Relaxed crystal structures

Ca2NiIrO6 (P21/c), relaxed in r2SCAN+U:
{"group": "P2_1/c", "cell": {"a": 5.345, "b": 5.557, "c": 9.341, "beta": 125.14}, "sites": [["Ca", "4e", 0.2639, 0.0609, 0.7486], ["Ni", "2a", 0, 0, 0], ["Ir", "2d", 0.5, 0, 0.5], ["O", "4e", 0.1627, 0.028, 0.2568], ["O", "4e", 0.2525, 0.6922, 0.0467], ["O", "4e", 0.363, 0.2104, 0.0506]]}

Ba2NiRhO6 (R-3m), relaxed in r2SCAN+U:
{"group": "R-3m", "cell": {"a": 5.732, "c": 28.292}, "sites": [["Ba", "6c", 0, 0, 0.1267], ["Ba", "6c", 0, 0, 0.2872], ["Ni", "6c", 0, 0, 0.408], ["Rh", "3a", 0, 0, 0], ["Rh", "3b", 0, 0, 0.5], ["O", "18h", 0.1596, 0.8404, 0.0392], ["O", "18h", 0.1539, 0.8461, 0.4582]]}

Ba2NiIrO6 (C2/m), relaxed in r2SCAN+U:
{"group": "C2/m", "cell": {"a": 9.943, "b": 5.729, "c": 10.123, "beta": 108.27}, "sites": [["Ba", "4i", 0.1258, 0, 0.383], ["Ba", "4i", 0.291, 0, 0.8651], ["Ni", "2a", 0, 0, 0], ["Ni", "2d", 0, 0.5, 0.5], ["Ir", "4i", 0.4056, 0, 0.2303], ["O", "4i", 0.2055, 0, 0.1323], ["O", "4i", 0.3981, 0, 0.6457], ["O", "8j", 0.0538, 0.2577, 0.8826], ["O", "8j", 0.1241, 0.2694, 0.6382]]}

Ba2NiRhO6 (P63mc), relaxed in r2SCAN+U:
{"group": "P6_3mc", "cell": {"a": 5.728, "c": 9.483}, "sites": [["Ba", "2a", 0, 0, 0], ["Ba", "2b", "1/3", "2/3", 0.2522], ["Rh", "2b", "1/3", "2/3", 0.6175], ["Ni", "2b", "1/3", "2/3", 0.8947], ["O", "6c", 0.4952, 0.5048, 0.5039], ["O", "6c", 0.1811, 0.8189, 0.7453]]}

Ba2NiIrO6 (P63mc), relaxed in r2SCAN+U:
{"group": "P6_3mc", "cell": {"a": 5.751, "c": 9.549}, "sites": [["Ba", "2a", 0, 0, 0], ["Ba", "2b", "1/3", "2/3", 0.2561], ["Ir", "2b", "1/3", "2/3", 0.6233], ["Ni", "2b", "1/3", "2/3", 0.9008], ["O", "6c", 0.494, 0.506, 0.5091], ["O", "6c", 0.1809, 0.8191, 0.7488]]}
